Relaxed structures from a DFT study of these cases:
- the Mo-F pair (Mo on Cu's site and F on Cu's site) in Cu (Fm-3m); 108-site supercell
- Mo on Cu's site in Cu (Fm-3m); 108-site supercell
- F on Cu's site in Cu (Fm-3m); 108-site supercell

They can include metastable forms, forms that only their symmetry keeps from distorting, and reference structures, such as a clean host or a free molecule. Many lattices were held, and may come from another functional. Learned potentials proposed many of the starting structures, and made any amorphous part.

A supercell with Mo in place of Cu and F in place of Cu (106 Cu, 1 F and 1 Mo atoms), relaxed in r2SCAN:
108
Lattice="0 0 10.7158 10.7158 0 0 0 10.7158 0" pbc="T T T"
Cu 1.782 1.796 0.006
Cu 9.054 1.836 0.048
Cu 3.543 3.604 -0.001
Cu 7.147 3.582 0.011
Cu 1.785 5.372 0.002
Cu 5.36 5.356 0.001
Cu 3.571 7.136 0.007
Cu 7.144 7.143 -0.001
Cu 10.715 7.133 0.005
Cu 1.781 8.916 0.011
Cu 5.349 8.922 -0.001
Cu 8.939 8.92 0
Cu 0.022 10.71 0.009
Cu 3.545 10.713 0.008
Cu 5.228 1.838 0.061
Cu 5.347 0.003 1.798
Cu 8.941 0.002 1.801
Cu 0.033 1.791 1.827
Cu 3.534 1.792 1.827
Cu 7.144 1.818 1.803
Cu 1.785 3.586 1.796
Cu 5.348 3.587 1.802
Cu 8.941 3.583 1.8
Cu 0.002 5.363 1.793
Cu 3.57 5.365 1.792
Cu 7.145 5.366 1.796
Cu 1.785 7.137 1.796
Cu 5.358 7.139 1.792
Cu 8.931 7.135 1.793
Cu 0.001 8.916 1.799
Cu 3.566 8.92 1.797
Cu 7.145 8.925 1.795
Cu 1.782 10.705 1.802
Cu 7.144 0.004 3.575
Cu 1.784 1.791 3.589
Cu 5.355 1.795 3.584
Cu 8.933 1.793 3.583
Cu 0.003 3.584 3.579
Cu 3.571 3.586 3.578
Cu 7.146 3.584 3.586
Cu 1.788 5.363 3.576
Cu 5.361 5.363 3.577
Cu 8.932 5.359 3.578
Cu 0 7.136 3.576
Cu 3.576 7.14 3.575
Cu 7.146 7.137 3.58
Cu 1.785 8.916 3.578
Cu 5.357 8.925 3.58
Cu 8.932 8.921 3.581
Cu 0.001 10.707 3.584
Cu 3.569 10.709 3.583
Cu 0.012 1.793 5.342
Cu 3.558 1.795 5.341
Cu 1.785 10.711 5.347
Cu 5.357 0 5.362
Cu 8.932 -0.001 5.361
Cu 7.145 1.789 5.37
Cu 1.788 3.584 5.354
Cu 5.361 3.582 5.359
Cu 8.93 3.577 5.361
Cu 0.002 5.357 5.355
Cu 3.577 5.361 5.354
Cu 7.147 5.361 5.357
Cu 1.789 7.136 5.351
Cu 5.361 7.139 5.355
Cu 8.933 7.136 5.356
Cu 0.004 8.918 5.352
Cu 3.57 8.921 5.352
Cu 7.146 8.919 5.351
Cu 3.542 0 7.114
Cu 1.784 1.798 7.126
Cu 5.32 1.798 7.108
Cu 8.96 1.794 7.119
Cu 0.002 3.579 7.136
Cu 3.571 3.582 7.136
Cu 7.145 3.574 7.146
Cu 1.789 5.36 7.131
Cu 5.361 5.358 7.139
Cu 8.931 5.353 7.139
Cu 0.003 7.133 7.13
Cu 3.572 7.137 7.131
Cu 7.147 7.13 7.134
Cu 1.785 8.916 7.13
Cu 5.349 8.915 7.132
Cu 8.943 8.914 7.133
Cu 0.027 10.714 7.114
Cu 7.149 10.697 7.122
Cu 0.018 1.802 8.914
Cu 3.546 1.803 8.915
Cu 1.784 3.591 8.916
Cu 5.327 3.601 8.923
Cu 8.954 3.59 8.923
Cu 7.145 5.346 8.93
Cu 0.011 5.372 8.921
Cu 3.561 5.374 8.922
Cu 1.786 7.127 8.923
Cu 5.356 7.135 8.924
Cu 8.933 7.132 8.923
Cu 0.033 8.888 8.924
Cu 3.535 8.89 8.926
Cu 7.147 8.908 8.9
Cu 1.782 10.709 8.922
Cu 5.221 10.657 8.882
Cu 9.06 10.667 8.883
F 7.037 1.509 9.098
Mo 7.15 0.087 10.633
Cu 0.026 3.603 10.715
Cu 8.928 5.354 10.714

A supercell with Mo in place of Cu and F in place of Cu (106 Cu, 1 F and 1 Mo atoms), relaxed in r2SCAN:
108
Lattice="0 0 10.7158 10.7158 0 0 0 10.7158 0" pbc="T T T"
F 3.01 0 0
Mo 7.147 0 0
Cu 10.686 0 0
Cu 1.755 1.847 0
Cu 5.334 1.813 0
Cu 8.956 1.828 0
Cu 0.005 3.596 0
Cu 3.569 3.587 0
Cu 7.152 3.587 0
Cu 1.79 5.358 0
Cu 5.362 5.358 0
Cu 8.936 5.358 0
Cu 0.005 7.119 0
Cu 3.569 7.129 0
Cu 7.152 7.129 0
Cu 1.755 8.869 0
Cu 5.334 8.903 0
Cu 8.956 8.888 0
Cu 1.755 0 1.847
Cu 5.334 0 1.813
Cu 8.956 0 1.828
Cu 0.006 1.795 1.795
Cu 3.575 1.818 1.818
Cu 7.143 1.82 1.82
Cu 1.789 3.582 1.798
Cu 5.352 3.582 1.792
Cu 8.936 3.585 1.799
Cu 0.005 5.358 1.794
Cu 3.57 5.358 1.792
Cu 7.143 5.358 1.791
Cu 1.789 7.134 1.798
Cu 5.352 7.133 1.792
Cu 8.936 7.131 1.799
Cu 0.006 8.921 1.795
Cu 3.575 8.897 1.818
Cu 7.143 8.896 1.82
Cu 0.005 0 3.596
Cu 3.569 0 3.587
Cu 7.152 0 3.587
Cu 1.789 1.798 3.582
Cu 5.352 1.792 3.582
Cu 8.936 1.799 3.585
Cu 0.001 3.578 3.578
Cu 3.571 3.587 3.587
Cu 7.144 3.587 3.587
Cu 1.784 5.358 3.579
Cu 5.358 5.358 3.578
Cu 8.933 5.358 3.58
Cu 0.001 7.137 3.578
Cu 3.571 7.128 3.587
Cu 7.144 7.129 3.587
Cu 1.789 8.918 3.582
Cu 5.352 8.923 3.582
Cu 8.936 8.917 3.585
Cu 1.79 0 5.358
Cu 5.362 0 5.358
Cu 8.936 0 5.358
Cu 0.005 1.794 5.358
Cu 3.57 1.792 5.358
Cu 7.143 1.791 5.358
Cu 1.784 3.579 5.358
Cu 5.358 3.578 5.358
Cu 8.933 3.58 5.358
Cu 0 5.358 5.358
Cu 3.57 5.358 5.358
Cu 7.145 5.358 5.358
Cu 1.784 7.137 5.358
Cu 5.358 7.138 5.358
Cu 8.933 7.136 5.358
Cu 0.005 8.922 5.358
Cu 3.57 8.923 5.358
Cu 7.143 8.925 5.358
Cu 0.005 0 7.119
Cu 3.569 0 7.129
Cu 7.152 0 7.129
Cu 1.789 1.798 7.134
Cu 5.352 1.792 7.133
Cu 8.936 1.799 7.131
Cu 0.001 3.578 7.137
Cu 3.571 3.587 7.128
Cu 7.144 3.587 7.129
Cu 1.784 5.358 7.137
Cu 5.358 5.358 7.138
Cu 8.933 5.358 7.136
Cu 0.001 7.137 7.137
Cu 3.571 7.128 7.128
Cu 7.144 7.129 7.129
Cu 1.789 8.918 7.134
Cu 5.352 8.923 7.133
Cu 8.936 8.917 7.131
Cu 1.755 0 8.869
Cu 5.334 0 8.903
Cu 8.956 0 8.888
Cu 0.006 1.795 8.921
Cu 3.575 1.818 8.897
Cu 7.143 1.82 8.896
Cu 1.789 3.582 8.918
Cu 5.352 3.582 8.923
Cu 8.936 3.585 8.917
Cu 0.005 5.358 8.922
Cu 3.57 5.358 8.923
Cu 7.143 5.358 8.925
Cu 1.789 7.134 8.918
Cu 5.352 7.133 8.923
Cu 8.936 7.131 8.917
Cu 0.006 8.921 8.921
Cu 3.575 8.897 8.897
Cu 7.143 8.896 8.896

A supercell with Mo in place of Cu and F in place of Cu (106 Cu, 1 F and 1 Mo atoms), relaxed in r2SCAN:
108
Lattice="0 0 10.7158 10.7158 0 0 0 10.7158 0" pbc="T T T"
Cu 1.795 1.79 0.008
Cu 5.315 1.817 0.016
Cu 3.557 3.589 0.001
Cu 7.145 3.582 -0.001
Cu 1.785 5.359 0.002
Cu 5.354 5.361 0.002
Cu 8.935 5.368 0.009
Cu 0.016 7.131 0.001
Cu 3.558 7.13 0.004
Cu 7.142 7.138 0.001
Cu 1.788 8.926 0.002
Cu 5.327 8.899 0.002
Cu 8.961 8.888 0.014
Cu 3.565 10.714 0.001
Cu 8.965 -0.001 1.809
Cu 0.013 1.794 1.789
Cu 3.559 1.796 1.8
Cu 7.144 1.82 1.81
Cu 1.785 3.58 1.789
Cu 5.348 3.587 1.794
Cu 8.94 3.585 1.789
Cu 0.008 5.358 1.789
Cu 3.565 5.361 1.791
Cu 7.142 5.359 1.788
Cu 1.788 7.138 1.791
Cu 5.347 7.134 1.796
Cu 8.94 7.131 1.801
Cu 0.015 8.92 1.794
Cu 3.562 8.918 1.796
Cu 7.141 8.896 1.818
Cu 1.786 10.713 1.788
Cu 5.325 10.713 1.817
Cu 0.014 0.002 3.584
Cu 1.793 1.791 3.568
Cu 5.342 1.795 3.573
Cu 8.94 1.794 3.567
Cu 0.004 3.573 3.576
Cu 3.565 3.579 3.575
Cu 7.147 3.587 3.583
Cu 1.785 5.358 3.574
Cu 5.351 5.359 3.575
Cu 8.936 5.361 3.571
Cu 0.006 7.138 3.576
Cu 3.567 7.139 3.574
Cu 7.143 7.13 3.588
Cu 1.786 8.922 3.574
Cu 5.348 8.919 3.582
Cu 8.94 8.915 3.575
Cu 3.558 10.713 3.586
Cu 7.146 10.714 3.572
Cu 0.039 1.79 5.341
Cu 7.095 1.79 5.318
Cu 8.942 3.607 5.338
Cu 8.94 10.681 5.333
Cu 3.565 1.79 5.355
Cu 1.786 3.578 5.359
Cu 5.349 3.582 5.359
Cu 0.006 5.358 5.361
Cu 3.566 5.358 5.355
Cu 7.143 5.355 5.36
Cu 1.785 7.139 5.355
Cu 5.353 7.136 5.355
Cu 8.934 7.138 5.356
Cu 0.009 8.923 5.359
Cu 3.565 8.922 5.355
Cu 7.142 8.928 5.36
Cu 1.788 10.711 5.357
Cu 5.353 10.711 5.359
F 8.77 1.752 6.799
Cu 1.784 1.792 7.141
Cu 5.339 1.798 7.138
Cu 0.027 3.595 7.145
Cu 3.564 3.58 7.141
Cu 7.115 3.618 7.141
Cu 1.797 5.371 7.141
Cu 5.34 5.369 7.141
Cu 8.937 5.356 7.141
Cu 0.007 7.138 7.141
Cu 3.569 7.138 7.141
Cu 7.143 7.129 7.13
Cu 1.799 8.909 7.141
Cu 5.339 8.911 7.133
Cu 8.942 8.92 7.137
Cu 0.043 10.691 7.136
Cu 3.556 10.713 7.131
Cu 7.116 10.688 7.155
Cu 1.786 0.002 8.93
Cu 5.322 0.007 8.899
Cu 0.019 1.795 8.921
Cu 3.56 1.797 8.925
Cu 7.132 1.83 8.916
Cu 1.784 3.577 8.927
Cu 5.347 3.582 8.926
Cu 8.942 3.595 8.929
Cu 0.005 5.357 8.926
Cu 3.564 5.359 8.93
Cu 7.147 5.359 8.931
Cu 1.786 7.137 8.93
Cu 5.349 7.134 8.926
Cu 8.941 7.135 8.924
Cu 0.011 8.922 8.924
Cu 3.563 8.921 8.926
Cu 7.149 8.895 8.899
Cu 8.975 10.706 8.908
Cu 0.01 0.001 10.713
Mo 7.15 0.006 10.71
Cu 8.965 1.819 10.697
Cu 0.014 3.584 10.713
